Relaxed crystal structures

BaSrCe2O6 (Pmn21), relaxed in r2SCAN:
{"group": "Pmn2_1", "cell": {"a": 8.695, "b": 6.214, "c": 6.128}, "sites": [["Ba", "2a", 0, 0.7752, 0.993], ["Sr", "2a", 0, 0.2983, 0.516], ["Ce", "4b", 0.2511, 0.7537, 0.5002], ["O", "2a", 0, 0.2253, 0.108], ["O", "2a", 0, 0.7106, 0.4197], ["O", "4b", 0.1957, 0.0476, 0.7015], ["O", "4b", 0.2013, 0.5287, 0.7784]]}

BaSr2UO6 (Pc), relaxed in r2SCAN:
{"group": "Pn", "cell": {"a": 8.732, "b": 6.284, "c": 6.131, "beta": 89.93}, "sites": [["Ba", "2a", 0, 0.7858, 0.993], ["Sr", "2a", -0.0058, 0.3011, 0.5189], ["Sr", "2a", 0.7488, 0.7552, 0.5026], ["U", "2a", 0.2515, 0.7504, 0.5024], ["O", "2a", 0.9759, 0.2111, 0.1188], ["O", "2a", 0.0245, 0.6973, 0.41], ["O", "2a", 0.1852, 0.027, 0.6735], ["O", "2a", 0.803, 0.0715, 0.7255], ["O", "2a", 0.2063, 0.5582, 0.77], ["O", "2a", 0.8148, 0.5114, 0.8094]]}

Ra2BaUO6 (P21/c), relaxed in r2SCAN:
{"group": "P2_1/n", "cell": {"a": 6.454, "b": 6.522, "c": 9.137, "beta": 90.48}, "sites": [["Ra", "4e", 0.9908, 0.0336, 0.2489], ["Ba", "2c", 0, 0.5, 0], ["U", "2b", 0.5, 0, 0], ["O", "4e", 0.0912, 0.4627, 0.2818], ["O", "4e", 0.6807, 0.2574, 0.0575], ["O", "4e", 0.2424, 0.1844, 0.9576]]}

BaEuSi2O6 (P21), relaxed in r2SCAN:
{"group": "P2_1", "cell": {"a": 4.507, "b": 5.469, "c": 12.279, "beta": 89.75}, "sites": [["Ba", "2a", 0.2254, 0.8, 0.6146], ["Eu", "2a", 0.7137, 0.6695, 0.8958], ["Si", "2a", 0.6751, 0.2924, 0.6867], ["Si", "2a", 0.1743, 0.1774, 0.8342], ["O", "2a", 0.815, 0.1966, 0.8045], ["O", "2a", 0.315, 0.2609, 0.7136], ["O", "2a", 0.7362, 0.5802, 0.6762], ["O", "2a", 0.2408, 0.8936, 0.8554], ["O", "2a", 0.7498, 0.1207, 0.5849], ["O", "2a", 0.2513, 0.3704, 0.9277]]}

Ra2BaUO6 (P-1), relaxed in r2SCAN:
{"group": "P-1", "cell": {"a": 7.538, "b": 7.479, "c": 7.501, "alpha": 91.51, "beta": 91.09, "gamma": 91.98}, "sites": [["U", "1a", 0, 0, 0], ["U", "1h", 0.5, 0.5, 0.5], ["Ba", "2i", 0.2485, 0.4447, 0.9457], ["Ra", "2i", 0.9464, 0.2499, 0.4444], ["Ra", "2i", 0.4443, 0.9455, 0.2454], ["O", "2i", 0.4382, 0.5563, 0.2311], ["O", "2i", 0.2369, 0.4373, 0.5705], ["O", "2i", 0.5646, 0.2335, 0.4433], ["O", "2i", 0.2632, 0.0838, 0.9563], ["O", "2i", 0.956, 0.2695, 0.0723], ["O", "2i", 0.0774, 0.9625, 0.2655]]}

Ra2BaUO6 (P1), relaxed in r2SCAN:
{"group": "P1", "cell": {"a": 7.521, "b": 7.507, "c": 7.492, "alpha": 91.7, "beta": 91.33, "gamma": 91.56}, "sites": [["U", "1a", 0, 0, 0], ["U", "1a", 0.4909, 0.5044, 0.5047], ["Ba", "1a", 0.243, 0.4456, 0.9478], ["Ra", "1a", 0.9413, 0.2505, 0.4468], ["Ra", "1a", 0.4406, 0.9475, 0.25], ["Ra", "1a", 0.7487, 0.5565, 0.0576], ["Ba", "1a", 0.0498, 0.7524, 0.5587], ["Ra", "1a", 0.5521, 0.0556, 0.7546], ["O", "1a", 0.4306, 0.562, 0.2365], ["O", "1a", 0.2252, 0.4448, 0.5711], ["O", "1a", 0.5578, 0.2397, 0.4434], ["O", "1a", 0.5488, 0.4413, 0.7718], ["O", "1a", 0.7574, 0.5696, 0.4448], ["O", "1a", 0.4227, 0.7693, 0.5626], ["O", "1a", 0.2637, 0.0841, 0.961], ["O", "1a", 0.9577, 0.2672, 0.0752], ["O", "1a", 0.0731, 0.9565, 0.2678], ["O", "1a", 0.7347, 0.9235, 0.042], ["O", "1a", 0.045, 0.734, 0.9206], ["O", "1a", 0.9239, 0.0373, 0.7326]]}

Ra2BaUO6 (P21/c), relaxed in PBEsol:
{"group": "P2_1/n", "cell": {"a": 6.389, "b": 6.476, "c": 9.051, "beta": 90.48}, "sites": [["Ra", "4e", 0.9896, 0.0361, 0.2487], ["Ba", "2c", 0, 0.5, 0], ["U", "2b", 0.5, 0, 0], ["O", "4e", 0.0944, 0.4602, 0.2813], ["O", "4e", 0.681, 0.2582, 0.0602], ["O", "4e", 0.2403, 0.184, 0.9564]]}

Ra2BaUO6 (P1), relaxed in PBEsol:
{"group": "P1", "cell": {"a": 7.453, "b": 7.448, "c": 7.423, "alpha": 91.69, "beta": 91.27, "gamma": 91.48}, "sites": [["U", "1a", 0, 0, 0], ["U", "1a", 0.4936, 0.4888, 0.4977], ["Ba", "1a", 0.2447, 0.4383, 0.9432], ["Ba", "1a", 0.9418, 0.2441, 0.4424], ["Ra", "1a", 0.4409, 0.9383, 0.2461], ["Ra", "1a", 0.75, 0.5501, 0.0513], ["Ra", "1a", 0.0494, 0.7454, 0.5538], ["Ra", "1a", 0.5528, 0.0463, 0.7507], ["O", "1a", 0.4339, 0.5512, 0.2287], ["O", "1a", 0.2262, 0.4283, 0.563], ["O", "1a", 0.5656, 0.2233, 0.4397], ["O", "1a", 0.5499, 0.4282, 0.7674], ["O", "1a", 0.7615, 0.5496, 0.4353], ["O", "1a", 0.4298, 0.756, 0.5575], ["O", "1a", 0.2654, 0.082, 0.9597], ["O", "1a", 0.9597, 0.2671, 0.0806], ["O", "1a", 0.0739, 0.9617, 0.2696], ["O", "1a", 0.7342, 0.919, 0.0403], ["O", "1a", 0.0467, 0.7319, 0.9237], ["O", "1a", 0.9224, 0.0415, 0.7313]]}
